Relaxed structures from a DFT study of the reaction O-SnBr3* + H2O → O-SnBr2(OH)* + HBr (co-reactant's ligand exchange; following O-H* + SnBr4 → O-SnBr3* + HBr; the grafted Sn is bonded to two O of the surface) on amorphous InGaZnO4 with 6.9 OH per nm²

They can include metastable forms and reference structures, such as a clean host or a free molecule. Learned potentials proposed many of the starting structures, and made any amorphous part.

A slab (Br2Ga12H14In12O56SnZn12), relaxed in r2SCAN+rVV10 with the first 49 atoms held:
109
Lattice="10.829 0 0 0.3179 10.7511 0 0 0 27.5" pbc="T T F"
H 6.159 1.301 6.038
H 9.985 6.903 6
O 6.706 1.677 6.732
H 1.831 8.44 6.737
O 10.09 6.826 6.95
O 8.868 9.608 7.05
H 6.772 5.285 7.134
O 2.513 8.651 7.381
H 3.297 10.146 7.561
Zn 3.717 7.121 7.902
Zn 6.086 3.032 8.03
O 6.423 4.947 7.963
O 2.601 5.678 8.016
In 7.698 0.346 8.124
Zn 0.766 6.134 8.088
Ga 9.493 8.29 8.071
O 3.888 10.652 8.162
O 5.386 7.717 8.442
O 4.489 2.702 9.114
O 0.259 7.92 9.051
O 1.716 3.176 9.243
Zn 1.709 9.127 9.236
Ga 4.83 9.322 9.173
O 7.258 2.042 9.269
In 2.622 1.39 9.402
H 9.552 5.044 9.396
O 10.501 5.272 9.447
O 6.345 10.305 9.376
O 8.415 7.617 9.45
In 3.377 4.463 9.578
In 6.727 6.307 9.645
O 9.246 10.389 9.787
O 0.994 0.127 9.881
O 3.435 8.629 10.243
In 5.629 1.426 10.6
O 8.09 4.944 10.619
O 4.987 5.459 10.582
Ga 10.218 0.599 10.681
O 9.913 2.411 10.734
Zn 8.079 2.971 10.749
In 10.23 7.105 10.838
In 7.68 9.351 10.783
In 0.573 3.853 10.89
O 3.678 0.929 11.12
O 2.184 5.177 11.183
Zn 4.381 7.154 11.381
O 6.287 7.765 11.385
O 6.467 2.804 11.964
Zn 2.419 8.977 11.968
O 0.569 8.518 11.826
O 6.567 0.071 11.984
O 1.509 2.301 12.184
O 10.403 5.54 12.203
Zn 5.672 4.574 12.288
Ga 8.68 4.992 12.423
O 8.77 8.307 12.466
O 9.986 0.32 12.558
Ga 2.904 1.215 12.846
O 3.319 7.356 12.924
Ga 7.105 7.548 13.062
Ga 10.308 9.307 13.106
O 8.888 3.309 13.167
O 7.164 5.721 13.182
In 2.312 5.452 13.259
O 3.055 10.147 13.293
In 6.519 1.306 13.59
In 10.733 2.159 13.55
O 4.244 4.637 13.628
O 4.411 1.702 13.884
O 6.078 8.464 14.249
Zn 4.145 8.593 14.187
O 0.969 4.018 14.403
H 0.952 7.528 14.626
O 1.494 1.3 14.719
O 1.223 6.584 14.737
O 0.275 9.134 14.74
Ga 4.696 3.299 14.777
Ga 8.309 3.527 14.946
O 7.469 0.119 15.032
O 6.554 3.009 14.978
Zn 1.935 10.184 15.011
O 9.044 5.187 15.283
O 9.617 2.332 15.5
Ga 10.91 5.301 15.476
Ga 7.007 9.304 15.625
O 8.417 8.186 15.91
O 3.263 9.023 15.875
Zn 8.991 0.652 16.04
In 1.535 2.731 16.222
O 3.648 3.275 16.3
H 3.99 9.401 16.415
Ga 8.438 6.476 16.539
Zn 10.445 8.634 16.558
H 3.775 4.026 16.91
O 5.732 9.553 16.895
O 0.912 4.595 17.026
O 10.237 6.681 17.027
H 2.244 8.341 17.071
O 7.076 5.654 17.334
O 10.097 10.369 17.362
H 10.594 0.112 17.619
O 1.126 1.309 17.631
O 1.419 8.168 17.589
H 5.955 10.215 17.555
H 6.434 6.246 17.739
Sn 1.124 6.261 18.133
H 1.29 1.581 18.539
Br 3.623 5.796 18.484
Br 10.983 6.073 20.377

A slab (Br2Ga12H14In12O56SnZn12), relaxed in r2SCAN+rVV10 with the first 49 atoms held:
109
Lattice="10.829 0 0 0.3179 10.7511 0 0 0 27.5" pbc="T T F"
H 6.159 1.301 6.038
H 9.985 6.903 6
O 6.706 1.677 6.732
H 1.831 8.44 6.737
O 10.09 6.826 6.95
O 8.868 9.608 7.05
H 6.772 5.285 7.134
O 2.513 8.651 7.381
H 3.297 10.146 7.561
Zn 3.717 7.121 7.902
Zn 6.086 3.032 8.03
O 6.423 4.947 7.963
O 2.601 5.678 8.016
In 7.698 0.346 8.124
Zn 0.766 6.134 8.088
Ga 9.493 8.29 8.071
O 3.888 10.652 8.162
O 5.386 7.717 8.442
O 4.489 2.702 9.114
O 0.259 7.92 9.051
O 1.716 3.176 9.243
Zn 1.709 9.127 9.236
Ga 4.83 9.322 9.173
O 7.258 2.042 9.269
In 2.622 1.39 9.402
H 9.552 5.044 9.396
O 10.501 5.272 9.447
O 6.345 10.305 9.376
O 8.415 7.617 9.45
In 3.377 4.463 9.578
In 6.727 6.307 9.645
O 9.246 10.389 9.787
O 0.994 0.127 9.881
O 3.435 8.629 10.243
In 5.629 1.426 10.6
O 8.09 4.944 10.619
O 4.987 5.459 10.582
Ga 10.218 0.599 10.681
O 9.913 2.411 10.734
Zn 8.079 2.971 10.749
In 10.23 7.105 10.838
In 7.68 9.351 10.783
In 0.573 3.853 10.89
O 3.678 0.929 11.12
O 2.184 5.177 11.183
Zn 4.381 7.154 11.381
O 6.287 7.765 11.385
O 6.467 2.804 11.964
Zn 2.419 8.977 11.968
O 0.555 8.508 11.889
O 6.571 0.07 11.971
O 1.539 2.338 12.106
O 10.389 5.539 12.203
Zn 5.67 4.56 12.292
Ga 8.672 4.979 12.434
O 9.973 0.324 12.526
O 8.755 8.322 12.469
Ga 2.888 1.197 12.885
O 3.319 7.328 12.906
Ga 7.098 7.566 13.06
Ga 10.28 9.324 13.122
O 8.912 3.313 13.209
O 7.199 5.739 13.246
In 2.343 5.435 13.257
O 3.021 10.121 13.325
In 10.754 2.157 13.428
In 6.513 1.244 13.604
O 4.31 4.651 13.703
O 4.436 1.697 13.887
O 5.972 8.441 14.195
Zn 4.062 8.648 14.178
O 0.963 4.073 14.424
O 1.607 1.339 14.496
O 1.226 6.658 14.654
Ga 4.747 3.267 14.827
O 10.713 9.53 14.902
O 6.615 2.877 15.019
Ga 8.408 3.323 15.015
O 7.773 10.733 15.007
H 1.732 7.322 15.17
Zn 1.799 10.295 15.243
H 5.631 5.853 15.26
O 9.748 2.088 15.414
O 9.045 4.967 15.583
Ga 0.204 5.37 15.569
Ga 6.914 9.226 15.588
O 8.186 7.859 15.7
O 2.842 8.687 15.719
Zn 9.22 0.299 15.78
In 1.386 2.588 16.132
O 6.017 5.604 16.111
Ga 7.734 6.165 16.196
O 3.542 3.224 16.268
Zn 10.027 8.34 16.363
H 3.336 8.762 16.545
H 3.679 3.96 16.877
O 5.705 9.398 16.919
O 1.317 0.683 17.019
O 10.569 6.634 16.973
O 0.668 4.269 17.123
H 5.687 10.282 17.294
O 9.803 9.993 17.397
H 0.634 0.464 17.663
O 8.155 6.002 18.073
H 9.163 10.019 18.113
Sn 10.1 5.167 18.277
H 7.482 5.506 18.557
Br 8.924 2.964 18.781
Br 10.941 5.961 20.442

A slab (Br2Ga12H14In12O56SnZn12), relaxed in r2SCAN+rVV10 with the first 49 atoms held:
109
Lattice="10.829 0 0 0.3179 10.7511 0 0 0 27.5" pbc="T T F"
H 6.159 1.301 6.038
H 9.985 6.903 6
O 6.706 1.677 6.732
H 1.832 8.44 6.737
O 10.09 6.826 6.95
O 8.868 9.608 7.05
H 6.772 5.285 7.134
O 2.513 8.651 7.381
H 3.297 10.146 7.561
Zn 3.717 7.121 7.902
Zn 6.086 3.032 8.03
O 6.423 4.947 7.963
O 2.601 5.678 8.016
In 7.698 0.346 8.124
Zn 0.766 6.134 8.088
Ga 9.493 8.29 8.071
O 3.888 10.652 8.162
O 5.386 7.717 8.442
O 4.489 2.702 9.114
O 0.259 7.92 9.051
O 1.716 3.176 9.243
Zn 1.709 9.127 9.236
Ga 4.83 9.322 9.173
O 7.258 2.042 9.269
In 2.622 1.39 9.402
H 9.552 5.044 9.396
O 10.501 5.272 9.447
O 8.415 7.617 9.45
O 6.345 10.305 9.376
In 3.377 4.463 9.578
In 6.727 6.307 9.645
O 9.246 10.39 9.787
O 0.994 0.127 9.881
O 3.435 8.628 10.243
In 5.629 1.426 10.6
O 8.09 4.944 10.619
O 4.987 5.459 10.582
Ga 10.218 0.599 10.681
O 9.913 2.411 10.734
Zn 8.079 2.971 10.749
In 10.23 7.105 10.838
In 7.68 9.351 10.783
In 0.573 3.853 10.89
O 3.678 0.929 11.12
O 2.184 5.177 11.183
Zn 4.381 7.154 11.381
O 6.286 7.765 11.385
O 6.467 2.804 11.964
Zn 2.419 8.978 11.968
O 0.568 8.471 11.927
O 6.562 0.065 11.963
O 1.529 2.305 12.089
O 10.388 5.538 12.207
Zn 5.68 4.572 12.283
Ga 8.67 4.977 12.434
O 9.979 0.322 12.533
O 8.765 8.321 12.476
Ga 2.897 1.194 12.866
O 3.329 7.338 12.934
Ga 7.101 7.547 13.066
Ga 10.287 9.333 13.14
O 8.904 3.283 13.161
O 7.167 5.721 13.194
In 2.349 5.444 13.251
O 3.037 10.115 13.323
In 10.764 2.155 13.444
In 6.548 1.253 13.587
O 4.271 4.605 13.647
O 4.454 1.658 13.876
O 6.056 8.461 14.241
Zn 4.126 8.633 14.185
O 0.992 4.041 14.359
O 1.636 1.376 14.512
H 1.014 7.513 14.635
Ga 4.752 3.248 14.765
O 1.231 6.577 14.762
O 7.575 0.015 14.929
O 10.942 9.482 14.868
O 6.605 2.925 15.002
Ga 8.38 3.367 14.96
Zn 1.962 10.337 15.215
O 9.047 5.048 15.324
O 9.746 2.183 15.43
Ga 10.905 5.264 15.464
Ga 7.06 9.261 15.589
Zn 9.269 0.377 15.795
O 8.419 8.044 15.785
O 3.263 9.027 15.913
In 1.585 2.706 16.101
O 3.687 3.222 16.291
Ga 8.408 6.372 16.504
H 4.009 9.358 16.455
Zn 10.395 8.531 16.567
H 3.807 3.978 16.896
O 5.827 9.524 16.899
O 0.92 4.499 17.002
O 10.231 6.582 17.002
O 1.301 0.884 17.101
H 2.213 8.304 17.056
O 7.051 5.644 17.387
O 9.8 10.176 17.437
O 1.386 8.108 17.569
H 6.124 10.127 17.585
H 6.425 6.291 17.728
H 1.816 0.722 17.898
H 10.55 10.592 17.884
Sn 1.127 6.183 18.107
Br 3.627 5.774 18.443
Br 10.997 5.998 20.354

A slab (Br2Ga12H14In12O56SnZn12), relaxed in r2SCAN+rVV10 with the first 49 atoms held:
109
Lattice="10.829 0 0 0.3179 10.7511 0 0 0 27.5" pbc="T T F"
H 6.159 1.301 6.038
H 9.985 6.903 6
O 6.706 1.677 6.732
H 1.831 8.44 6.737
O 10.09 6.826 6.95
O 8.868 9.608 7.05
H 6.772 5.285 7.134
O 2.513 8.651 7.381
H 3.297 10.146 7.561
Zn 3.717 7.121 7.902
Zn 6.086 3.032 8.03
O 6.423 4.947 7.963
O 2.601 5.678 8.016
In 7.698 0.346 8.124
Zn 0.766 6.134 8.088
Ga 9.493 8.29 8.071
O 3.888 10.652 8.162
O 5.386 7.717 8.442
O 4.489 2.702 9.114
O 0.259 7.92 9.051
O 1.716 3.176 9.243
Zn 1.709 9.127 9.236
Ga 4.83 9.322 9.173
O 7.258 2.042 9.269
In 2.622 1.39 9.402
H 9.552 5.044 9.396
O 10.501 5.272 9.447
O 6.345 10.305 9.376
O 8.415 7.617 9.45
In 3.377 4.463 9.578
In 6.727 6.307 9.645
O 9.246 10.389 9.787
O 0.994 0.127 9.881
O 3.435 8.629 10.243
In 5.629 1.426 10.6
O 8.09 4.944 10.619
O 4.987 5.459 10.582
Ga 10.218 0.599 10.681
O 9.913 2.411 10.734
Zn 8.079 2.971 10.749
In 10.23 7.105 10.838
In 7.68 9.351 10.783
In 0.573 3.853 10.89
O 3.678 0.929 11.12
O 2.184 5.177 11.183
Zn 4.381 7.154 11.381
O 6.287 7.765 11.385
O 6.467 2.804 11.964
Zn 2.419 8.977 11.968
O 0.568 8.485 11.908
O 6.592 0.084 11.973
O 1.523 2.283 12.062
O 10.386 5.531 12.211
Zn 5.681 4.579 12.29
Ga 8.665 4.971 12.442
O 8.769 8.316 12.435
O 9.96 0.308 12.522
Ga 2.894 1.192 12.87
O 3.308 7.33 12.917
Ga 7.116 7.558 13.084
Ga 10.278 9.307 13.122
O 8.896 3.278 13.19
In 2.345 5.467 13.24
O 7.168 5.728 13.202
O 3.031 10.116 13.333
In 10.746 2.132 13.395
In 6.53 1.285 13.591
O 4.268 4.624 13.65
O 4.442 1.681 13.895
O 5.998 8.542 14.153
Zn 4.09 8.639 14.183
O 1.033 4.035 14.301
O 1.618 1.356 14.477
O 1.067 6.687 14.727
Ga 4.729 3.277 14.784
O 10.759 9.605 14.887
O 6.602 2.969 15.012
Ga 8.399 3.365 15.008
O 7.453 0.091 15.061
Zn 1.846 10.314 15.216
O 9.1 5.075 15.281
H 1.638 7.283 15.268
O 9.784 2.174 15.429
Ga 10.959 5.231 15.37
O 8.365 7.94 15.378
Ga 7.031 9.236 15.524
O 2.806 8.652 15.675
Zn 9.25 0.374 15.77
In 1.453 2.62 16.099
O 3.567 3.257 16.262
Ga 8.184 6.343 16.312
Zn 10.118 8.432 16.332
H 3.143 8.58 16.575
O 6.514 5.973 16.807
H 3.701 3.994 16.871
O 1.38 0.74 17.014
O 0.766 4.436 16.966
O 6.065 9.017 17.039
H 6.087 6.8 17.076
O 9.79 6.744 17.269
O 9.882 10.08 17.383
H 0.685 0.507 17.643
H 5.954 9.8 17.583
H 9.263 10.086 18.118
Br 8.676 3.856 18.391
Sn 10.761 5.462 18.489
Br 1.856 7.126 18.6
O 10.897 5.144 20.415
H 10.189 4.54 20.672
